Relaxed surfaces of Sc4Mg3Cu (Im-3m)

Miller indices refer to the conventional cell with roughly a = 7.0 Å. A slab's termination, or an adsorbate's site, needn't be the most stable one. Unless it was free, the lattice is the bulk crystal's, which may come from another functional.

A (110) slab (3 Cu, 9 Mg and 12 Sc atoms), relaxed in r2SCAN with the first 8 atoms held:
24
Lattice="6.0584 0 0 -2.0195 5.7119 0 0 0 27.2667" pbc="T T F"
Sc 1.01 1.428 12.397
Mg 4.039 1.428 12.397
Mg 0 4.284 12.397
Sc 3.029 4.284 12.397
Cu 0 0 14.87
Sc 3.029 0 14.87
Sc -1.01 2.856 14.87
Mg 2.019 2.856 14.87
Mg 4.163 1.341 7.13
Mg -0.124 4.371 7.13
Sc 1.134 1.603 7.818
Sc 2.905 4.109 7.818
Sc 3.029 0 9.822
Sc -1.01 2.856 9.822
Mg 0 0 10.011
Cu 2.019 2.856 10.129
Sc 0.97 1.372 17.339
Sc 3.069 4.34 17.339
Mg 3.974 1.474 17.365
Mg 0.065 4.238 17.365
Cu 2.019 2.856 19.292
Sc 3.029 0 19.78
Sc -1.01 2.856 19.78
Mg 0 0 19.973

A (100) slab (3 Cu, 9 Mg and 12 Sc atoms), relaxed in r2SCAN with the first 8 atoms held:
24
Lattice="6.9956 0 0 0 6.9956 0 0 0 23.6446" pbc="T T F"
Sc 1.749 1.749 10.948
Sc 5.247 1.749 10.948
Sc 1.749 5.247 10.948
Sc 5.247 5.247 10.948
Cu 0 0 12.697
Mg 3.498 0 12.697
Mg 0 3.498 12.697
Mg 3.498 3.498 12.697
Sc 1.825 1.825 7.564
Sc 5.17 1.825 7.564
Sc 1.825 5.17 7.564
Sc 5.17 5.17 7.564
Mg 0 0 9.113
Mg 3.498 0 9.223
Mg 0 3.498 9.223
Cu 3.498 3.498 9.18
Sc 1.695 1.695 14.446
Sc 5.3 1.695 14.446
Sc 1.695 5.3 14.446
Sc 5.3 5.3 14.446
Cu 3.498 3.498 15.566
Mg 3.498 0 16.402
Mg 0 3.498 16.402
Mg 0 0 16.511

A (310) slab (5 Cu, 15 Mg and 20 Sc atoms), relaxed in r2SCAN with the first 12 atoms held:
40
Lattice="6.9956 0 0 -3.4978 11.0611 0 0 0 25.9611" pbc="T T F"
Sc 1.749 2.212 11.874
Sc 5.247 2.212 11.874
Mg 0 7.743 11.874
Mg 3.498 7.743 11.874
Mg 0 0 12.981
Cu 3.498 0 12.981
Sc -1.749 5.531 12.981
Sc 1.749 5.531 12.981
Mg 0 3.318 14.087
Mg 3.498 3.318 14.087
Sc -1.749 8.849 14.087
Sc 1.749 8.849 14.087
Sc -1.833 10.995 7.642
Sc 1.833 10.995 7.642
Mg 0 8.757 8.401
Sc 1.666 3.348 8.708
Sc 5.33 3.348 8.708
Cu 3.498 9.119 8.973
Mg 3.498 1.16 9.623
Sc -1.767 6.609 9.651
Sc 1.767 6.609 9.651
Mg 0 1.082 9.75
Cu 0 4.39 10.712
Mg 3.498 4.429 10.78
Sc -1.714 9.949 10.771
Sc 1.714 9.949 10.771
Cu 3.498 6.516 14.986
Sc 1.821 1.068 15.123
Sc 5.175 1.068 15.123
Mg 0 6.568 15.127
Sc 1.824 4.386 16.265
Sc 5.172 4.386 16.265
Mg 0 9.941 16.569
Mg 3.498 10.216 16.721
Cu 0 2.354 16.821
Sc -1.966 7.417 17.152
Sc 1.966 7.417 17.152
Mg 3.498 2.038 17.582
Mg 0 4.903 18.562
Mg 3.498 5.096 18.746

A (211) slab (4 Cu, 12 Mg and 16 Sc atoms), relaxed in r2SCAN:
32
Lattice="6.0584 0 0 0 9.8933 0 0 0 26.3238" pbc="T T F"
Mg 2.348 2.233 7.373
Sc 5.356 3.242 7.714
Mg 6 0.054 8.492
Sc 2.566 4.88 8.857
Sc 2.984 9.844 9.306
Cu 6.021 4.849 9.587
Mg 4.365 7.168 9.749
Sc 1.06 2.31 10.263
Mg 4.084 2.576 10.353
Sc 1.236 7.508 10.397
Sc 5.184 9.741 11.57
Cu 2.053 0.005 11.843
Mg 1.823 4.884 11.797
Sc 4.859 5.018 11.868
Sc 3.109 7.457 13.011
Mg 5.958 2.442 13.079
Mg 0.1 7.388 13.245
Sc 2.95 2.51 13.313
Sc 1.2 0.071 14.456
Cu 4.006 4.951 14.48
Mg 4.235 9.831 14.527
Sc 0.874 4.795 14.754
Sc 4.822 2.561 15.927
Mg 1.974 7.522 15.971
Sc 4.999 7.257 16.061
Mg 1.694 2.222 16.575
Cu 0.037 9.795 16.737
Sc 3.074 4.898 17.018
Sc 3.492 9.826 17.467
Mg 0.059 5.001 17.832
Sc 0.702 8.188 18.61
Mg 3.711 7.179 18.95

A (111) slab (6 Cu, 18 Mg and 24 Sc atoms), relaxed in r2SCAN with the first 16 atoms held:
48
Lattice="9.8933 0 0 4.9467 8.5679 0 0 0 26.0071" pbc="T T F"
Cu 4.947 2.856 11.489
Mg 9.893 2.856 11.489
Mg 7.42 7.14 11.489
Mg 12.367 7.14 11.489
Sc 0 0 12.499
Sc 4.947 0 12.499
Sc 2.473 4.284 12.499
Sc 7.42 4.284 12.499
Mg 2.473 1.428 13.508
Mg 7.42 1.428 13.508
Mg 4.947 5.712 13.508
Cu 9.893 5.712 13.508
Sc 4.947 2.856 14.518
Sc 9.893 2.856 14.518
Sc 7.42 7.14 14.518
Sc 12.367 7.14 14.518
Mg 3.053 1.763 7.157
Mg 6.841 1.763 7.157
Mg 4.947 5.043 7.157
Cu 9.893 5.712 8.161
Sc 9.893 2.145 8.467
Sc 6.805 7.495 8.467
Sc 12.982 7.495 8.467
Sc 4.947 2.856 9.032
Mg 7.629 4.405 9.079
Mg 12.157 4.405 9.079
Mg 9.893 8.326 9.079
Cu 0 0 9.957
Sc 2.552 1.473 10.433
Sc 7.341 1.473 10.433
Sc 4.947 5.621 10.433
Sc 9.893 5.712 10.656
Cu 0 0 15.394
Mg 4.947 0.091 15.591
Mg 2.552 4.239 15.591
Mg 7.342 4.239 15.591
Sc 9.893 5.712 16.218
Sc 2.258 1.303 16.565
Sc 7.636 1.303 16.565
Sc 4.947 5.961 16.565
Cu 4.947 2.856 17.038
Mg 9.893 3.113 17.825
Mg 7.643 7.011 17.825
Mg 12.144 7.011 17.825
Sc 0 0 18.317
Sc 4.947 0.768 18.492
Sc 3.139 3.9 18.492
Sc 6.755 3.9 18.492

A (321) slab (6 Cu, 18 Mg and 24 Sc atoms), relaxed in r2SCAN with the first 16 atoms held:
48
Lattice="6.0584 0 0 -2.0195 15.1123 0 0 0 25.1832" pbc="T T F"
Sc 1.01 5.397 11.189
Mg 4.039 5.397 11.189
Cu 0 12.953 11.189
Sc 3.029 12.953 11.189
Mg 2.019 2.699 12.124
Sc 5.049 2.699 12.124
Sc 1.01 10.255 12.124
Mg 4.039 10.255 12.124
Mg 0 0 13.059
Sc 3.029 0 13.059
Sc -1.01 7.556 13.059
Cu 2.019 7.556 13.059
Mg 0 4.858 13.994
Sc 3.029 4.858 13.994
Sc -1.01 12.414 13.994
Mg 2.019 12.414 13.994
Mg 2.698 0.89 7.292
Sc 0.747 8.644 7.548
Sc 5.739 2.006 7.742
Mg 2.216 6.058 8.078
Cu 4.023 8.444 8.122
Mg 3.861 13.759 8.08
Sc 5.245 5.688 8.448
Sc 0.861 13.341 8.717
Mg 2.215 10.701 9.093
Sc 2.806 3.268 9.267
Sc -0.895 10.887 9.412
Cu -0.041 3.369 9.811
Mg 4.188 0.641 10.113
Sc 1.141 0.451 10.228
Mg -0.198 8.074 10.243
Sc 2.825 8.028 10.301
Cu 4.145 2.18 14.711
Sc 1.001 2.144 15.025
Sc 2.979 9.661 14.955
Mg -0.06 9.813 15.051
Sc 1.127 7.073 15.494
Sc 2.844 14.696 15.793
Cu 3.99 11.996 16.229
Mg -0.258 14.32 16.197
Mg 4.143 7.091 16.269
Sc 4.929 4.045 16.576
Sc 1.388 11.826 16.919
Mg 1.902 4.545 17.061
Sc 3.156 1.696 17.238
Sc 4.617 10.025 17.729
Mg 1.593 8.904 17.828
Mg 0.109 1.557 17.909
